Relaxed structures: Fm-3m TaN(100) on Im-3m Cr(100)

1 cell of TaN(100) on 1 of Cr(100), with [01-1] along [010]; the film is strained by −4.9% and −4.9% in the plane and +2.8% along its normal. The learned potential PET-MAD placed the film on the substrate, for up to three pairs of terminations. DFT then relaxed up to 6 Å on each side of the interface, with the rest of the substrate held and the rest of the film rigid, and the same atoms of each slab alone.

The interface (8 Cr, 6 N and 6 Ta atoms), relaxed in r2SCAN+rVV10:
20
Lattice="2.9508 0 0 0 2.9508 0 0 0 38.4" pbc="T T F"
Cr 1.475 1.475 6.69
Cr 0 0 8.165
Cr 1.475 1.475 9.641
Cr 0 0 11.116
Cr 1.475 1.475 12.593
Cr 0 0 14.062
Cr 1.475 1.476 15.567
Cr 0 0 16.956
N 0 0 18.899
Ta 1.475 1.476 19.442
Ta 0 0 21.8
N 1.475 1.476 22.395
N 0 0 24.155
Ta 1.475 1.476 24.609
Ta 0 0 26.852
N 1.476 1.476 27.671
N 2.95 2.948 29.68
Ta 1.474 1.471 29.816
Ta 2.95 2.945 31.858
N 1.475 1.471 32.239

The strained slab of Fm-3m TaN(100) alone (6 N and 6 Ta atoms), relaxed in r2SCAN+rVV10:
12
Lattice="2.9508 0 0 0 2.9508 0 0 0 25.92" pbc="T T F"
N 0.004 2.95 6.176
Ta 1.483 1.473 6.663
Ta 2.947 0.005 8.964
N 1.471 1.481 9.595
N 2.946 0.005 11.363
Ta 1.472 1.48 11.795
Ta 2.95 0.001 14.011
N 1.474 1.477 14.83
N 2.949 2.949 16.838
Ta 1.472 1.472 16.974
Ta 2.948 2.945 19.017
N 1.474 1.472 19.398
